Relaxed surfaces of GeCa3Cl3 (Pm-3m)

Miller indices refer to the conventional cell with roughly a = 5.8 Å. A slab's termination, or an adsorbate's site, needn't be the most stable one. Unless it was free, the lattice is the bulk crystal's, which may come from another functional.

A (100) slab (6 Ca, 6 Cl and 2 Ge atoms, net moment 1.6 μB), relaxed in r2SCAN+rVV10 with the first 7 atoms held:
14
Lattice="5.7477 0 0 0 5.7477 0 0 0 23.6416" pbc="T T F"
Ca 0 0 10.384
Cl 2.874 0 10.384
Cl 0 2.874 10.384
Ge 0 0 13.258
Ca 2.874 0 13.258
Ca 0 2.874 13.258
Cl 2.874 2.874 13.258
Ge 0 0 7.397
Cl 2.874 2.874 7.41
Ca 2.874 0 7.641
Ca 0 2.874 7.641
Ca 0 0 16.094
Cl 2.874 0 16.096
Cl 0 2.874 16.096

A (310) slab (18 Ca, 18 Cl and 6 Ge atoms, net moment 5.1 μB), relaxed in r2SCAN+rVV10 with the first 17 atoms held:
42
Lattice="5.7477 0 0 0 18.1759 0 0 0 27.7431" pbc="T T F"
Ge 0 1.818 12.054
Ca 2.874 1.818 12.054
Cl 0 10.906 12.054
Ca 0 8.179 12.963
Cl 2.874 8.179 12.963
Ca 0 17.267 12.963
Cl 2.874 17.267 12.963
Cl 0 5.453 13.872
Ge 0 14.541 13.872
Ca 2.874 14.541 13.872
Ca 0 2.726 14.78
Cl 2.874 2.726 14.78
Ca 0 11.814 14.78
Cl 2.874 11.814 14.78
Cl 0 0 15.689
Ge 0 9.088 15.689
Ca 2.874 9.088 15.689
Cl 2.874 15.599 7.411
Ca 0 15.555 7.794
Ge 0 12.773 8.271
Ca 2.874 12.873 8.492
Cl 2.874 10.038 9.231
Ca 0 10.104 9.423
Ge 0 7.275 10.112
Ca 2.874 7.369 10.338
Cl 0 16.335 10.285
Cl 2.874 4.502 10.957
Ca 0 13.64 11.143
Cl 2.874 13.618 11.127
Ca 0 4.61 11.266
Ca 0 15.493 16.539
Ca 0 6.412 16.597
Cl 2.874 6.361 16.564
Cl 2.874 15.479 16.558
Ca 2.874 3.777 17.492
Cl 0 12.796 17.477
Ge 0 3.652 17.571
Ca 0 10.152 18.3
Cl 2.874 10.046 18.383
Cl 0 7.464 19.293
Ca 0 4.956 20.084
Cl 2.874 4.62 20.334
